Relaxed structures: K2HfHF5

Hydrostatic pressure was applied to K2HfHF5. The atoms and the lattice relaxed at each pressure.

K2HfHF5 (Amm2), relaxed in HSE06 (VASP) (doubtful: two programs disagree under PBEsol):
{"group": "Amm2", "cell": {"a": 3.365, "b": 11.182, "c": 6.477}, "sites": [["F", "2b", 0.5, 0, 0.3224], ["F", "4d", 0, 0.1119, 0.1082], ["F", "4e", 0.5, 0.1533, 0.8232], ["H", "2a", 0, 0, 0.8141], ["Hf", "2b", 0.5, 0, 0.9992], ["K", "4d", 0, 0.1635, 0.5007]]}

K2HfHF5 (Amm2), relaxed in optB88-vdW (SIESTA):
{"group": "Amm2", "cell": {"a": 3.365, "b": 11.058, "c": 6.439}, "sites": [["F", "2b", 0.5, 0, 0.3299], ["F", "4d", 0, 0.1149, 0.1107], ["F", "4e", 0.5, 0.1582, 0.8191], ["H", "2a", 0, 0, 0.8136], ["Hf", "2b", 0.5, 0, 0.9982], ["K", "4d", 0, 0.1634, 0.4993]]}

K2HfHF5 (Amm2), at 4 GPa, relaxed in HSE06 (VASP):
{"group": "Amm2", "cell": {"a": 3.31, "b": 10.894, "c": 6.349}, "sites": [["F", "2b", 0.5, 0, 0.3284], ["F", "4d", 0, 0.1136, 0.1092], ["F", "4e", 0.5, 0.1578, 0.8213], ["H", "2a", 0, 0, 0.8093], ["Hf", "2b", 0.5, 0, 0.9986], ["K", "4d", 0, 0.1626, 0.5014]]}

K2HfHF5 (Amm2), at 4 GPa, relaxed in PBEsol (GPAW):
{"group": "Amm2", "cell": {"a": 3.298, "b": 10.785, "c": 6.297}, "sites": [["F", "2b", 0.5, 0, 0.3334], ["F", "4d", 0, 0.1155, 0.1104], ["F", "4e", 0.5, 0.1607, 0.8185], ["H", "2a", 0, 0, 0.8064], ["Hf", "2b", 0.5, 0, 0.9985], ["K", "4d", 0, 0.1618, 0.5019]]}

K2HfHF5 (Amm2), at 4 GPa, relaxed in r2SCAN (VASP):
{"group": "Amm2", "cell": {"a": 3.291, "b": 10.803, "c": 6.315}, "sites": [["F", "2b", 0.5, 0, 0.3306], ["F", "4d", 0, 0.1144, 0.1098], ["F", "4e", 0.5, 0.1602, 0.821], ["H", "2a", 0, 0, 0.8075], ["Hf", "2b", 0.5, 0, 0.9982], ["K", "4d", 0, 0.1624, 0.5011]]}

K2HfHF5 (Amm2), at 4 GPa, relaxed in optB88-vdW (SIESTA):
{"group": "Amm2", "cell": {"a": 3.312, "b": 10.808, "c": 6.323}, "sites": [["F", "2b", 0.5, 0, 0.335], ["F", "4d", 0, 0.1163, 0.1113], ["F", "4e", 0.5, 0.1623, 0.8177], ["H", "2a", 0, 0, 0.8085], ["Hf", "2b", 0.5, 0, 0.9975], ["K", "4d", 0, 0.1622, 0.5005]]}

K2HfHF5 (Amm2), at 8 GPa, relaxed in HSE06 (VASP):
{"group": "Amm2", "cell": {"a": 3.267, "b": 10.677, "c": 6.253}, "sites": [["F", "2b", 0.5, 0, 0.3325], ["F", "4d", 0, 0.115, 0.11], ["F", "4e", 0.5, 0.1612, 0.8198], ["H", "2a", 0, 0, 0.8058], ["Hf", "2b", 0.5, 0, 0.9981], ["K", "4d", 0, 0.1617, 0.502]]}

K2HfHF5 (Amm2), at 8 GPa, relaxed in PBEsol (GPAW):
{"group": "Amm2", "cell": {"a": 3.256, "b": 10.575, "c": 6.201}, "sites": [["F", "2b", 0.5, 0, 0.3376], ["F", "4d", 0, 0.1169, 0.1114], ["F", "4e", 0.5, 0.1641, 0.817], ["H", "2a", 0, 0, 0.803], ["Hf", "2b", 0.5, 0, 0.9978], ["K", "4d", 0, 0.1609, 0.5025]]}

K2HfHF5 (Amm2), at 8 GPa, relaxed in r2SCAN (VASP):
{"group": "Amm2", "cell": {"a": 3.25, "b": 10.605, "c": 6.227}, "sites": [["F", "2b", 0.5, 0, 0.3343], ["F", "4d", 0, 0.1157, 0.1106], ["F", "4e", 0.5, 0.1634, 0.8195], ["H", "2a", 0, 0, 0.8044], ["Hf", "2b", 0.5, 0, 0.9976], ["K", "4d", 0, 0.1615, 0.5018]]}

K2HfHF5 (Amm2), at 8 GPa, relaxed in optB88-vdW (SIESTA):
{"group": "Amm2", "cell": {"a": 3.274, "b": 10.614, "c": 6.232}, "sites": [["F", "2b", 0.5, 0, 0.3384], ["F", "4d", 0, 0.1175, 0.112], ["F", "4e", 0.5, 0.1655, 0.8168], ["H", "2a", 0, 0, 0.8049], ["Hf", "2b", 0.5, 0, 0.9967], ["K", "4d", 0, 0.1612, 0.5013]]}

K2HfHF5 (Amm2), at 16 GPa, relaxed in HSE06 (VASP) (doubtful: two programs disagree under PBEsol):
{"group": "Amm2", "cell": {"a": 3.202, "b": 10.359, "c": 6.111}, "sites": [["F", "2b", 0.5, 0, 0.3378], ["F", "4d", 0, 0.1171, 0.1112], ["F", "4e", 0.5, 0.1664, 0.8178], ["H", "2a", 0, 0, 0.8011], ["Hf", "2b", 0.5, 0, 0.997], ["K", "4d", 0, 0.1601, 0.5031]]}

K2HfHF5 (Amm2), at 16 GPa, relaxed in PBEsol (GPAW) (doubtful: two programs disagree under PBEsol):
{"group": "Amm2", "cell": {"a": 3.194, "b": 10.264, "c": 6.062}, "sites": [["F", "2b", 0.5, 0, 0.3426], ["F", "4d", 0, 0.1191, 0.1127], ["F", "4e", 0.5, 0.1694, 0.8151], ["H", "2a", 0, 0, 0.7979], ["Hf", "2b", 0.5, 0, 0.9966], ["K", "4d", 0, 0.1593, 0.5036]]}

K2HfHF5 (Amm2), at 16 GPa, relaxed in r2SCAN (VASP) (doubtful: two programs disagree under PBEsol):
{"group": "Amm2", "cell": {"a": 3.19, "b": 10.306, "c": 6.096}, "sites": [["F", "2b", 0.5, 0, 0.3389], ["F", "4d", 0, 0.1177, 0.1117], ["F", "4e", 0.5, 0.1682, 0.8176], ["H", "2a", 0, 0, 0.8001], ["Hf", "2b", 0.5, 0, 0.9965], ["K", "4d", 0, 0.1598, 0.503]]}

K2HfHF5 (Amm2), at 16 GPa, relaxed in optB88-vdW (SIESTA):
{"group": "Amm2", "cell": {"a": 3.212, "b": 10.316, "c": 6.098}, "sites": [["F", "2b", 0.5, 0, 0.3425], ["F", "4d", 0, 0.1191, 0.113], ["F", "4e", 0.5, 0.1705, 0.8154], ["H", "2a", 0, 0, 0.7996], ["Hf", "2b", 0.5, 0, 0.9955], ["K", "4d", 0, 0.1596, 0.5028]]}
